Relaxed structures: amorphous SiO2/HfO2 with an oxide layer of 75% Ti and 25% Sc

Each slab has the added oxide between SiO2 below and HfO2 above. Learned potentials melted, quenched and relaxed it. DFT then relaxed only its middle, for up to 12 steps.

A slab (Hf24O111Sc2Si24Ti6), relaxed in r2SCAN:
167
Lattice="10.5 0 0 0 10.5 0 0 0 29" pbc="T T F"
O 2.104 0.169 5.339
O 1.002 2.716 5.277
O 2.278 7.878 5.298
O 9.487 4.816 5.394
O 1.642 5.239 5.405
O 3.65 2.209 5.542
O 10.461 9.365 5.601
Si 0.465 4.179 5.819
Si 2.14 1.703 5.891
Si 1.547 9.244 5.88
O 7.857 9.764 5.947
O 6.905 5.936 6.042
O 4.192 6.049 5.984
Si 2.596 6.413 6.003
O 9.032 7.354 5.984
O 5.622 3.816 6.141
O 6.033 1.217 6.313
Si 8.516 5.862 6.255
Si 9.152 8.893 6.413
Si 4.952 2.414 6.489
Si 5.515 5.344 6.656
Si 6.982 0.121 7.016
O 0.287 3.91 7.409
O 2.01 1.713 7.527
O 1.738 9.137 7.484
O 2.138 6.531 7.558
O 8.753 5.523 7.819
O 6.092 9.52 7.845
O 8.085 0.843 7.999
O 4.447 2.524 8.04
O 9.304 9.105 8.048
O 5.449 5.414 8.292
O 3.814 0.083 8.407
Si 2.284 7.912 8.38
Si 9.769 4.477 8.509
Si 3.244 1.565 8.569
O 3.886 8.082 8.629
Si 4.805 9.402 8.816
Si 8.795 10.281 9.055
O 9.043 3.243 9.201
O 0.122 5.359 9.625
O 1.44 7.715 9.73
Si 5.608 5.432 9.867
O 9.717 0.766 9.952
O 2.724 1.784 10.06
O 7.964 9.428 10.154
O 6.377 6.815 10.26
Si 9.495 2.302 10.438
O 6.454 4.142 10.359
O 5.273 9.4 10.383
O 4.132 5.362 10.508
Si 0.774 6.499 10.582
O 0.42 2.801 10.979
Ti 6.713 8.426 10.956
Si 1.901 2.292 11.353
O 8.296 2.554 11.517
O 10.141 7.214 11.518
O 1.898 5.944 11.622
Si 7.372 3.896 11.67
Si 3.229 5.047 11.808
O 8.26 5.238 11.836
O 2.755 3.516 11.911
O 1.706 1.135 12.461
Ti 9 6.595 12.742
O 7.362 7.995 12.663
O 6.44 3.789 12.957
O 4.184 5.274 13.113
O 10.034 5.479 13.821
Si 5.168 4.197 13.866
Si 1.752 0.855 14.052
O 4.37 2.833 14.127
O 5.181 9 14.109
O 3.339 0.447 14.321
O 8.876 7.539 14.553
Hf 7.045 8.596 14.684
O 0.836 10.196 14.735
O 1.263 2.096 14.992
Si 3.994 9.569 15.017
O 5.8 4.841 15.23
O 7.675 10.372 15.212
Ti 9.754 6.228 15.441
O 2.866 8.509 15.393
Ti 4.544 1.81 15.629
O 6.336 2.034 15.843
O 6.606 7.269 16.116
Si 7.604 1.119 16.279
O 4.606 10.4 16.296
Ti 0.417 1.187 16.407
O 8.968 2.073 16.478
Hf 1.245 8.94 16.484
O 0.341 7.097 16.597
O 3.706 2.926 16.714
Ti 6.606 5.526 16.679
O 8.595 5.599 16.725
O 9.963 10.134 16.81
O 1.962 0.325 17.122
O 7.359 0.467 17.762
O 7.167 3.951 18.008
O 5.324 5.451 18.105
O 2.395 8.385 18.117
O 0.17 1.744 18.305
O 0.186 4.879 18.301
Sc 3.851 10.201 18.304
O 5.016 8.554 18.448
Hf 9.155 3.39 18.487
Hf 4.214 3.52 18.508
O 2.9 5.095 18.453
O 4.852 1.507 18.567
Hf 9.493 6.58 18.603
Sc 3.823 6.891 18.73
O 10.164 8.551 18.701
Hf 9.224 0.021 18.757
O 7.564 7.066 19.012
O 8.396 1.927 19.579
O 8.634 4.946 19.732
Hf 6.46 1.289 19.78
O 2.718 3.055 19.819
Hf 6.681 5.134 19.799
Hf 1.484 4.961 19.887
Hf 6.365 8.495 19.899
Hf 1.349 8.557 19.924
O 2.498 10.341 19.86
Hf 1.396 1.555 19.993
O 7.766 9.922 19.966
O 5.602 3.365 20.218
O 2.51 6.877 20.219
O 0.061 6.677 20.342
O 0.176 3.28 20.4
O 5.345 6.705 20.401
O 5.274 10.239 20.413
O 0.026 10.411 20.39
O 1.263 1.518 22.04
O 6.51 1.514 22.028
O 1.266 5.016 22.046
O 6.513 5.021 22.03
O 1.264 8.511 22.039
O 6.512 8.513 22.034
O 3.984 1.507 22.228
O 9.239 1.517 22.229
O 3.989 5.01 22.237
O 9.24 5.013 22.234
O 3.987 8.507 22.234
O 9.238 8.515 22.228
Hf 5.1 3.259 22.512
Hf 10.357 3.265 22.528
Hf 5.106 6.76 22.522
Hf 10.358 6.764 22.525
Hf 5.101 10.259 22.517
Hf 10.355 10.264 22.519
Hf 2.519 1.506 23.624
Hf 7.766 1.514 23.613
Hf 2.522 5.007 23.63
Hf 7.767 5.013 23.616
Hf 2.519 8.505 23.625
Hf 7.77 8.514 23.616
O 1.227 3.259 24.003
O 3.671 3.253 24.047
O 6.475 3.266 23.979
O 8.915 3.262 24.049
O 1.227 6.766 24.002
O 6.477 6.765 23.995
O 8.916 6.766 24.043
O 1.228 10.263 23.991
O 3.67 10.256 24.05
O 6.475 10.27 23.986
O 8.916 10.264 24.042
O 3.671 6.755 24.052

A slab (Hf24O111Sc2Si24Ti6), relaxed in r2SCAN:
167
Lattice="10.5 0 0 0 10.5 0 0 0 29" pbc="T T F"
O 3.56 4.599 5.323
O 1.228 3.155 5.526
O 5.62 2.829 5.649
O 6.222 5.467 5.577
O 1.014 5.761 5.676
O 0.452 0.403 5.92
O 6.392 0.08 6.034
Si 5.069 4.354 5.969
Si 2.032 4.522 5.975
O 8.871 6.285 5.991
O 6.923 8.059 6.098
O 0.21 8.219 6.181
Si 7.275 6.494 6.332
Si 0.953 1.858 6.487
Si 10.4 6.647 6.477
Si 6.131 1.59 6.601
Si 7.186 9.444 6.913
Si 10.399 9.663 6.853
O 8.786 9.761 7.023
O 2.431 1.623 7.096
O 7.603 1.926 7.16
O 10.278 2.245 7.541
O 4.848 4.446 7.576
O 2.263 4.556 7.587
O 5.017 1.381 7.755
O 8.531 4.134 7.916
O 7.056 6.276 7.924
Si 8.781 2.547 8.048
O 0.083 6.417 8.087
Si 3.51 1.493 8.289
O 0.661 9.747 8.299
O 6.623 9.384 8.448
Si 3.548 4.322 8.545
Si 7.683 5.137 8.854
O 3.064 0.186 9.098
O 3.448 2.837 9.193
O 9.034 8.114 9.206
Si 1.467 0.017 9.461
Si 9.869 6.755 9.486
O 8.449 2.262 9.613
O 3.581 5.553 9.574
O 0.883 1.522 9.708
O 6.532 4.397 9.726
Si 7.768 9.007 9.692
O 8.728 5.707 9.935
O 8.531 10.336 10.175
O 0.509 6.606 10.612
Si 8.458 1.268 10.895
O 1.4 9.785 10.905
O 0.777 3.892 10.988
O 7.203 8.273 11.034
Si 0.69 2.292 11.137
Si 3.778 6.162 11.057
O 3.983 7.79 11.096
Si 6.029 4.269 11.257
O 5.132 2.945 11.456
Si 0.963 5.399 11.616
O 9.773 1.73 11.731
O 5.139 5.564 11.653
O 2.523 5.664 11.929
O 7.239 1.145 11.978
O 1.872 1.657 12.067
Si 1.965 0.047 12.239
O 3.635 10.278 12.229
O 7.271 4.321 12.295
Sc 5.283 1.366 12.443
Si 4.157 8.681 12.446
Si 7.146 8.283 12.686
O 5.68 9.037 12.887
O 0.12 5.515 12.963
O 7.105 6.773 13.293
O 8.165 9.264 13.484
O 1.29 9.936 13.53
O 3.319 8.007 13.595
Si 7.175 5.176 13.68
Sc 7.687 0.67 14.177
O 5.965 1.815 14.265
O 5.898 4.608 14.539
O 8.529 4.804 14.52
Ti 10.384 5.935 14.711
O 9.086 1.886 14.775
O 1.542 2.264 14.862
Hf 1.991 8.683 14.904
O 9.166 7.278 15.018
O 1.307 6.871 15.212
Ti 5.496 3.148 15.66
Ti 9.084 3.36 15.694
Ti 8.993 8.847 15.789
O 0.118 4.58 15.971
O 3.385 9.445 15.988
O 7.604 10.126 15.959
O 4.161 1.616 16.104
Ti 2.527 2.504 16.147
O 3.777 4.142 16.082
O 0.265 9.405 16.182
O 7.305 3.444 16.342
O 8.536 8.32 17.476
Hf 3.962 10.41 17.541
O 2.059 1.057 17.645
O 9.482 3.108 17.596
O 5.408 3.497 17.718
O 5.818 0.898 17.834
O 2.028 3.548 17.75
Ti 3.78 4.702 17.874
O 8.977 5.726 17.916
O 5.482 5.938 17.884
O 2.159 5.974 17.928
Hf 7.162 4.726 18.033
O 9.185 0.432 18.101
Hf 0.339 4.731 18.094
O 5.345 8.942 18.141
Hf 7.288 10.004 18.136
Hf 0.602 10.103 18.099
O 2.489 9.129 18.526
O 0.149 8.509 19.211
Hf 9.157 2.073 19.322
Hf 5.589 2.196 19.34
Hf 8.986 7.316 19.271
Hf 1.991 7.373 19.348
Hf 5.652 7.375 19.34
Hf 2.122 2.293 19.398
O 7.406 3.331 19.397
O 3.795 3.598 19.484
O 7.398 8.588 19.642
O 3.854 0.966 19.697
O 0.342 3.388 19.653
O 0.492 0.859 19.807
O 7.33 0.864 19.828
O 0.298 6.093 19.778
O 7.26 6.054 19.779
O 3.838 6.562 19.848
O 2.085 2.057 21.474
O 5.587 2.06 21.472
O 9.079 2.063 21.476
O 2.101 7.306 21.468
O 5.594 7.309 21.468
O 9.086 7.311 21.474
O 2.093 4.779 21.667
O 5.593 4.781 21.67
O 9.093 4.784 21.677
O 2.09 10.031 21.663
O 5.593 10.034 21.663
O 9.091 10.033 21.666
Hf 0.34 0.646 21.957
Hf 3.841 0.648 21.952
Hf 7.341 0.652 21.955
Hf 0.345 5.894 21.957
Hf 3.845 5.897 21.954
Hf 7.341 5.9 21.96
Hf 2.091 3.31 23.06
Hf 5.59 3.311 23.06
Hf 9.088 3.311 23.064
Hf 2.095 8.559 23.052
Hf 5.594 8.562 23.052
Hf 9.092 8.563 23.057
O 0.335 2.014 23.43
O 3.84 2.017 23.427
O 7.334 2.018 23.432
O 0.35 7.265 23.424
O 3.849 7.267 23.425
O 7.338 7.269 23.432
O 0.345 4.457 23.489
O 3.839 4.46 23.485
O 7.34 4.461 23.489
O 0.343 9.706 23.483
O 3.842 9.71 23.477
O 7.344 9.712 23.48

A slab (Hf24O111Sc2Si24Ti6), relaxed in r2SCAN:
167
Lattice="10.5 0 0 0 10.5 0 0 0 29" pbc="T T F"
O 8.038 7.598 5.354
O 1.297 8.131 5.44
O 9.515 9.741 5.377
O 1.598 0.231 5.604
O 1.614 5.299 5.557
O 8.597 4.931 5.74
O 6.602 9.758 5.833
O 2.584 2.646 5.854
Si 0.568 9.525 5.937
Si 8.099 9.102 5.984
O 4.185 0.449 6.315
Si 8.619 6.443 6.318
Si 1.216 6.733 6.28
Si 2.69 1.112 6.437
O 0.085 3.268 6.352
Si 1.607 3.85 6.362
O 10.165 6.702 6.72
Si 9.147 3.828 6.815
O 7.977 2.748 6.981
Si 5.559 10.349 6.973
O 2.138 6.81 7.616
O 8.351 9.051 7.596
O 0.426 9.484 7.564
O 6.371 1.012 7.72
O 7.773 6.522 7.691
O 2.039 4.202 7.88
O 2.243 1.185 8.006
O 9.152 0.88 8.181
Si 7.746 1.691 8.177
O 5.19 9.317 8.205
O 9.245 4.48 8.324
Si 9.56 9.828 8.351
Si 2.451 5.575 8.628
O 4.441 2.935 8.843
Si 8.066 5.465 8.871
O 4.051 5.562 8.874
O 6.657 4.666 8.951
Si 3.218 1.864 9.194
Si 5.128 4.364 9.345
O 7.462 2.064 9.752
Si 4.903 9.771 9.758
O 3.863 0.529 9.861
O 1.438 5.673 9.855
O 9.751 9.378 9.878
O 2.293 2.72 10.236
O 8.28 6.051 10.336
O 4.355 8.454 10.535
O 6.25 10.31 10.476
O 5.388 4.314 10.937
Si 7.133 1.066 11.009
Si 1.172 6.055 11.392
Si 9.28 9.512 11.434
O 8.511 0.439 11.578
Si 2.17 3.25 11.744
O 10.268 6.673 11.744
O 2.349 7.101 11.697
Si 8.643 6.704 11.78
O 8.254 8.285 11.754
Si 3.833 7.689 11.863
O 1.181 4.537 12.093
O 6.441 1.833 12.271
O 4.739 6.413 12.296
O 3.481 3.893 12.4
Si 4.833 4.786 12.351
O 10.477 9.488 12.494
O 1.739 1.953 12.581
O 3.768 8.79 13.035
O 8.022 5.994 13.075
O 5.572 4.301 13.71
Ti 6.375 1.725 14.101
O 1.208 6.567 14.139
O 5.307 0.175 14.164
Si 1.888 1.659 14.169
Si 4.012 9.755 14.294
O 2.667 0.22 14.367
O 10.322 3.777 14.356
Sc 0.398 9.603 14.355
O 7.695 3.172 14.508
Ti 1.356 4.804 14.453
O 0.379 1.148 14.604
O 7.909 0.761 14.681
Sc 7.498 5.163 14.788
O 3.322 5.461 14.762
Ti 9.327 2.39 14.888
O 2.475 2.977 14.872
Ti 4.426 4.157 15.387
O 5.258 2.364 15.604
O 4.033 8.691 15.558
Hf 2.382 7.017 15.833
O 1.411 8.755 15.863
O 9.536 9.381 15.864
O 5.695 5.286 16.066
O 1.298 5.242 16.233
O 8.879 5.411 16.27
Ti 7.98 10.31 16.285
O 6.736 9.096 16.401
O 9.346 2.189 16.639
O 3.891 3.873 17.308
O 3.798 6.894 17.4
Hf 4.993 8.656 17.379
O 6.958 0.937 17.518
Hf 10.262 5.571 17.607
Hf 0.248 8.968 17.574
O 4.355 0.121 17.674
Hf 5.162 2.031 17.663
O 1.282 7.148 17.706
O 1.381 0.264 17.755
O 6.351 3.744 17.938
Ti 5.24 5.347 18.036
O 6.218 7.017 17.972
O 0.747 3.622 18.067
Hf 0.015 1.748 18.225
O 9.347 7.536 18.196
O 9.261 10.347 18.174
O 3.704 2.049 19.144
O 8.938 5.186 19.138
Hf 2.812 0.131 19.208
Hf 2.469 3.737 19.199
O 3.853 8.774 19.214
Hf 7.689 0.363 19.325
Hf 2.617 7.106 19.277
Hf 7.733 7.064 19.263
Hf 7.707 3.659 19.378
O 3.849 5.35 19.369
O 8.983 2.06 19.485
O 1.302 8.927 19.645
O 6.918 8.976 19.654
O 1.337 1.863 19.813
O 6.395 1.909 19.786
O 6.486 5.394 19.795
O 1.323 5.482 19.767
O 2.462 0.179 21.402
O 7.712 0.179 21.406
O 2.46 3.679 21.404
O 7.712 3.679 21.408
O 2.462 7.179 21.401
O 7.714 7.178 21.407
O 5.184 0.179 21.599
O 10.434 0.179 21.595
O 5.182 3.677 21.598
O 10.432 3.68 21.599
O 5.186 7.178 21.598
O 10.433 7.179 21.598
Hf 1.048 1.93 21.886
Hf 6.3 1.929 21.891
Hf 1.047 5.43 21.885
Hf 6.299 5.427 21.889
Hf 1.049 8.929 21.883
Hf 6.3 8.928 21.888
Hf 3.712 0.177 22.988
Hf 8.965 0.177 22.989
Hf 3.711 3.676 22.989
Hf 8.962 3.678 22.992
Hf 3.712 7.177 22.985
Hf 8.963 7.178 22.991
O 2.417 1.93 23.36
O 4.859 1.928 23.415
O 7.668 1.931 23.366
O 10.11 1.927 23.412
O 2.416 5.433 23.359
O 4.857 5.426 23.411
O 7.667 5.43 23.365
O 10.109 5.429 23.413
O 2.418 8.932 23.358
O 4.859 8.927 23.411
O 7.668 8.931 23.364
O 10.111 8.929 23.411

A slab (Hf24O111Sc2Si24Ti6), relaxed in r2SCAN:
167
Lattice="10.5 0 0 0 10.5 0 0 0 29" pbc="T T F"
O 6.117 7.909 5.318
O 3.55 8.438 5.256
O 8.722 7.001 5.489
O 0.806 8.001 5.451
O 2.307 5.9 5.697
O 5.354 0.035 5.915
Si 2.321 7.546 5.878
Si 4.986 8.916 5.943
O 6.654 5.325 5.959
Si 7.18 6.887 6.048
O 6.625 2.439 6.32
Si 10.06 7.42 6.355
Si 6.469 0.862 6.84
O 7.717 10.283 6.784
O 0.992 3.598 6.891
Si 6.401 3.985 6.901
Si 1.484 5.181 6.946
O 0.138 6.085 7.116
O 9.618 8.591 7.407
O 4.889 4.062 7.471
O 7.299 7.582 7.534
O 2.421 7.739 7.493
O 4.834 8.659 7.549
Si 8.091 9.01 7.771
O 7.447 4.266 8.1
Si 1.266 2.675 8.226
O 2.571 5.163 8.172
O 0.709 1.144 8.339
Si 3.432 8.661 8.343
O 2.777 10.134 8.336
O 2.889 2.609 8.417
O 6.251 1.048 8.465
Si 3.678 4.028 8.537
Si 1.553 0.115 9.255
O 7.585 9.365 9.259
O 0.702 3.485 9.528
Si 6.972 0.292 9.713
Si 7.537 4.658 9.697
O 0.708 9.328 9.664
O 3.796 8.144 9.797
O 8.809 5.613 9.873
O 4.046 4.233 10.079
O 8.287 1.037 10.209
O 6.244 5.458 10.289
O 0.333 6.984 10.468
O 2.082 0.705 10.663
O 7.742 3.439 10.743
O 5.893 0.24 10.913
Si 0.732 8.434 11
Si 0.624 3.412 11.147
Si 4.906 5.097 11.128
Si 9.732 6.021 11.128
Si 8.471 2.133 11.375
Si 3.671 7.937 11.378
O 10.068 2.265 11.524
O 0.082 4.79 11.747
O 4.175 6.442 11.671
O 2.155 8.273 11.782
O 2.004 2.968 11.894
Si 2.301 1.386 12.103
O 10.218 9.037 12.073
O 4.588 8.967 12.223
Si 5.062 0.007 12.258
O 8.945 6.734 12.345
O 3.872 1.109 12.475
O 5.073 4.208 12.462
O 7.88 1.665 12.772
O 1.425 0.783 13.306
Ti 9.351 8.186 13.442
O 5.857 0.261 13.665
O 7.578 8.684 13.78
Si 5.024 4.486 14.062
Sc 7.93 0.376 14.201
O 6.22 5.584 14.337
O 9.793 10.05 14.375
Si 0.426 0.719 14.583
O 3.676 5.23 14.625
O 10.037 2.106 14.674
Ti 6.462 7.385 14.656
O 5.063 3.019 14.772
O 10.019 7.21 14.827
Ti 4.754 1.17 14.918
O 3.417 10.422 15.032
O 4.907 8.049 15.106
O 8.698 4.35 15.794
Ti 2.573 5.895 15.89
O 1.151 0.661 16.01
O 7.936 1.261 16.038
O 1.202 4.787 16.056
Ti 9.18 2.657 16.175
O 7.462 7.357 16.173
O 2.352 7.741 16.167
Ti 3.733 9.062 16.187
Hf 9.235 6.154 16.272
O 5.486 0.554 16.362
O 0.009 2.616 17.591
O 4.967 8.804 17.62
O 2.948 5.639 17.709
O 0.131 6.313 17.774
O 2.69 9.716 17.835
Hf 6.766 1.024 17.912
O 0.055 9.572 17.895
Hf 1.312 0.786 17.996
O 2.585 2.534 17.97
O 5.486 2.739 17.962
O 8.003 2.773 17.958
O 5.539 5.993 17.973
Hf 1.434 4.222 18.105
O 8.085 5.971 18.067
O 7.641 9.601 18.064
Hf 6.645 7.748 18.246
Sc 1.29 8.032 18.197
Hf 6.599 4.347 18.476
O 5.198 0.65 19.277
Hf 4.028 2.475 19.427
Hf 4.036 9.488 19.428
Hf 9.22 9.624 19.428
Hf 9.314 2.598 19.514
O 10.468 4.349 19.532
Hf 4.075 6.051 19.471
O 10.445 0.912 19.566
Hf 9.436 6.176 19.569
O 2.679 7.743 19.747
O 7.915 0.944 19.844
O 5.259 7.786 19.819
O 10.441 7.908 19.775
O 2.7 0.78 19.892
O 2.636 4.342 19.867
O 5.166 4.31 19.872
O 7.935 7.788 19.892
O 7.929 4.304 20.004
O 3.803 2.575 21.578
O 9.052 2.572 21.576
O 3.804 6.063 21.577
O 9.052 6.069 21.576
O 3.806 9.564 21.572
O 9.058 9.566 21.576
O 1.273 2.567 21.767
O 6.523 2.569 21.77
O 1.274 6.066 21.767
O 6.524 6.067 21.773
O 1.278 9.567 21.775
O 6.529 9.565 21.765
Hf 2.39 0.819 22.057
Hf 7.641 0.819 22.053
Hf 2.393 4.318 22.059
Hf 7.642 4.318 22.059
Hf 2.393 7.816 22.055
Hf 7.645 7.816 22.058
Hf 5.055 2.567 23.163
Hf 10.304 2.567 23.161
Hf 5.055 6.065 23.164
Hf 10.306 6.066 23.162
Hf 5.058 9.564 23.156
Hf 10.305 9.566 23.164
O 3.758 0.819 23.528
O 9.006 0.821 23.529
O 3.76 4.324 23.537
O 9.01 4.324 23.534
O 3.762 7.817 23.527
O 9.012 7.819 23.534
O 0.949 0.819 23.586
O 6.2 0.814 23.578
O 0.953 4.314 23.585
O 6.204 4.314 23.588
O 0.955 7.814 23.584
O 6.205 7.819 23.585

A slab (Hf24O111Sc2Si24Ti6), relaxed in r2SCAN:
167
Lattice="10.5 0 0 0 10.5 0 0 0 29" pbc="T T F"
O 10.174 3.996 5.309
O 0.719 6.55 5.377
O 10.313 9.225 5.47
O 7.575 3.194 5.611
O 9.475 1.37 5.7
O 2.319 4.42 5.688
O 6.128 1.006 5.787
Si 0.816 5 5.941
Si 9.132 2.937 6.018
O 4.923 3.544 5.962
Si 0.765 8.012 6.081
O 2.261 8.677 6.141
O 4.152 6.164 6.23
Si 6.217 2.586 6.288
Si 10.264 0.127 6.354
O 5.412 8.695 6.364
O 3.888 0.28 6.54
Si 3.755 4.588 6.46
O 1.303 0.606 6.57
Si 5.433 10.312 6.681
Si 2.505 10.096 6.943
Si 4.936 7.294 7.106
O 0.504 5.069 7.539
O 9.269 3.171 7.622
O 6.242 6.45 7.553
O 0.287 7.834 7.625
O 9.679 10.195 7.817
O 6.409 2.52 7.913
O 3.454 4.271 8.024
O 8.171 8.088 7.975
O 6.099 10.469 8.164
Si 9.75 4.507 8.407
O 4.032 7.667 8.41
Si 9.619 8.668 8.375
O 8.523 5.543 8.533
Si 7.463 6.754 8.546
O 2.544 9.824 8.535
Si 6.594 1.3 8.975
O 4.652 1.761 9.174
Si 3.909 3.196 9.326
Si 3.353 8.738 9.428
O 10.207 4.101 9.868
O 9.842 8.603 9.961
O 2.449 3.078 10.12
O 7.046 6.835 10.099
O 7.422 1.66 10.269
O 2.318 7.914 10.366
O 4.412 9.532 10.383
O 4.861 3.81 10.581
O 0.332 6.35 11.185
O 8.046 9.975 11.183
Si 10.142 4.871 11.28
O 2.733 5.405 11.29
Si 1.894 6.757 11.416
Si 9.199 8.871 11.424
Si 2.224 3.864 11.532
O 8.577 5.083 11.649
Si 7.582 6.403 11.579
Si 7.955 0.994 11.686
Si 4.226 10.42 11.742
O 4.916 1.378 11.794
O 2.647 0.078 12.02
Si 4.761 2.993 12
O 0.704 3.962 12.138
O 8.506 7.61 12.108
O 9.27 1.695 12.342
O 6.293 6.291 12.509
O 10.268 9.443 12.464
O 3.247 3.226 12.626
O 2.086 7.435 12.885
O 4.824 9.484 12.96
O 7.071 1.059 13.072
O 5.75 3.608 13.118
Hf 1.596 9.33 13.061
Ti 6.072 5.188 14.046
Ti 8.496 1.604 14.078
Ti 5.506 8.392 14.24
O 4.853 6.673 14.461
O 7.779 5.543 14.553
O 7.164 8.676 14.87
O 2.028 9.599 14.903
O 8.316 3.019 15.125
O 8.875 0.196 15.168
O 2.614 1.996 15.399
Ti 3.815 3.302 15.734
O 2.918 4.845 15.672
O 4.532 8.857 15.733
O 5.54 4.471 15.766
Sc 3.317 6.758 15.815
Si 8.203 9.41 15.908
Hf 3.281 0.19 15.987
O 4.982 1.482 15.991
Ti 8.414 4.669 15.977
O 10.147 5.034 16.244
O 9.341 8.375 16.387
O 2.043 7.388 17.237
O 7.208 9.912 17.176
O 7.533 5.823 17.329
O 1.86 0.099 17.481
O 4.554 6.695 17.577
O 6.772 3.183 17.735
O 4.178 3.292 17.674
O 9.464 3.12 17.761
O 1.448 3.233 17.772
Hf 0.304 8.41 17.826
Sc 5.522 8.565 17.823
O 4.391 10.278 17.833
Hf 5.537 1.58 17.922
Hf 5.708 4.923 17.949
O 9.823 10.305 17.94
Ti 0.192 4.713 17.997
Hf 0.361 1.532 18.192
O 10.141 6.58 18.221
O 1.788 5.195 19.142
Hf 2.98 6.871 19.121
O 7.076 8.228 19.067
Hf 8.328 6.577 19.185
Hf 8.241 10.036 19.159
O 7.058 1.205 19.257
Hf 8.123 3.127 19.289
Hf 2.858 3.366 19.263
Hf 2.928 10.26 19.293
O 1.762 8.586 19.413
O 1.764 1.5 19.626
O 4.31 1.598 19.628
O 4.292 4.994 19.616
O 6.993 4.962 19.576
O 4.324 8.473 19.614
O 9.558 4.745 19.652
O 9.535 8.453 19.669
O 9.539 1.52 19.752
O 3.162 3.222 21.337
O 8.412 3.224 21.341
O 3.153 6.708 21.34
O 8.403 6.708 21.341
O 3.16 10.212 21.339
O 8.412 10.211 21.34
O 0.436 3.213 21.532
O 5.687 3.217 21.534
O 0.43 6.71 21.536
O 5.679 6.716 21.541
O 0.436 10.208 21.528
O 5.682 10.213 21.535
Hf 4.571 1.466 21.823
Hf 9.823 1.46 21.822
Hf 4.566 4.964 21.826
Hf 9.813 4.96 21.827
Hf 4.566 8.463 21.827
Hf 9.818 8.459 21.824
Hf 1.903 3.213 22.919
Hf 7.154 3.216 22.924
Hf 1.898 6.708 22.923
Hf 7.15 6.713 22.927
Hf 1.902 10.209 22.919
Hf 7.152 10.213 22.921
O 0.755 1.459 23.346
O 3.194 1.465 23.288
O 6.006 1.464 23.349
O 8.445 1.465 23.288
O 3.19 4.962 23.297
O 8.44 4.964 23.302
O 3.19 8.461 23.294
O 8.442 8.461 23.292
O 0.748 4.96 23.353
O 5.999 4.964 23.356
O 0.751 8.461 23.352
O 6.001 8.468 23.357
